Relaxed structures: Fm-3m PbS(111) on R-3m YOF(0001)

6 cells of PbS(111) on 8 of YOF(0001), with [1-21] along [1-210]; the film is strained by +4.0% and +4.0% in the plane and −4.8% along its normal. The learned potential PET-MAD placed the film on the substrate, for up to three pairs of terminations. DFT then relaxed up to 6 Å on each side of the interface, with the rest of the substrate held and the rest of the film rigid, and the same atoms of each slab alone.

The strained slab of Fm-3m PbS(111) alone (42 Pb and 42 S atoms), relaxed in r2SCAN+rVV10:
84
Lattice="7.5721 0 0 0 13.1152 0 0 0 35.84" pbc="T T F"
Pb 4.377 1.146 6.733
Pb 4.377 5.518 6.733
Pb 4.378 9.89 6.732
S 5.548 3.332 8.009
S 5.548 7.705 8.009
S 5.548 12.076 8.01
S 2.206 1.147 8.168
S 2.205 5.518 8.167
S 2.206 9.89 8.167
Pb 3.185 3.333 9.724
Pb 3.185 7.704 9.724
Pb 3.185 12.076 9.724
Pb 6.997 1.145 9.766
Pb 6.997 5.517 9.766
Pb 6.997 9.888 9.767
S 0.61 3.332 11.337
S 0.61 7.703 11.337
S 0.61 12.075 11.337
S 4.672 1.145 11.399
S 4.672 5.517 11.398
S 4.672 9.889 11.399
Pb 1.991 1.144 13.016
Pb 5.777 3.33 13.016
Pb 1.991 5.516 13.016
Pb 5.777 7.702 13.016
Pb 1.991 9.888 13.016
Pb 5.777 12.073 13.016
S 7.039 1.144 14.65
S 3.253 3.33 14.65
S 7.039 5.516 14.65
S 3.253 7.702 14.65
S 7.039 9.888 14.65
S 3.253 12.073 14.65
Pb 4.515 1.144 16.285
Pb 0.729 3.33 16.285
Pb 4.515 5.516 16.285
Pb 0.729 7.702 16.285
Pb 4.515 9.888 16.285
Pb 0.729 12.073 16.285
S 1.991 1.144 17.919
S 5.777 3.33 17.919
S 1.991 5.516 17.919
S 5.777 7.702 17.919
S 1.991 9.888 17.919
S 5.777 12.073 17.919
Pb 7.039 1.144 19.554
Pb 3.253 3.33 19.554
Pb 7.039 5.516 19.554
Pb 3.253 7.702 19.554
Pb 7.039 9.888 19.554
Pb 3.253 12.073 19.554
S 4.515 1.144 21.189
S 0.729 3.33 21.189
S 4.515 5.516 21.189
S 0.729 7.702 21.189
S 4.515 9.888 21.189
S 0.729 12.073 21.189
Pb 1.991 1.144 22.823
Pb 5.777 3.33 22.823
Pb 1.991 5.516 22.823
Pb 5.777 7.702 22.823
Pb 1.991 9.888 22.823
Pb 5.777 12.073 22.823
S 6.889 1.143 24.446
S 6.889 5.514 24.446
S 6.889 9.886 24.446
S 3.388 3.328 24.516
S 3.388 7.7 24.516
S 3.388 12.071 24.516
Pb 4.542 1.147 26.112
Pb 0.775 3.325 26.116
Pb 4.542 5.519 26.112
Pb 0.775 7.696 26.116
Pb 4.542 9.891 26.112
Pb 0.775 12.068 26.116
S 1.781 1.139 27.674
S 1.781 5.511 27.674
S 1.781 9.883 27.674
S 6.048 3.328 27.868
S 6.048 7.699 27.868
S 6.048 12.071 27.868
Pb 7.213 1.144 29.156
Pb 7.213 5.516 29.156
Pb 7.213 9.888 29.156
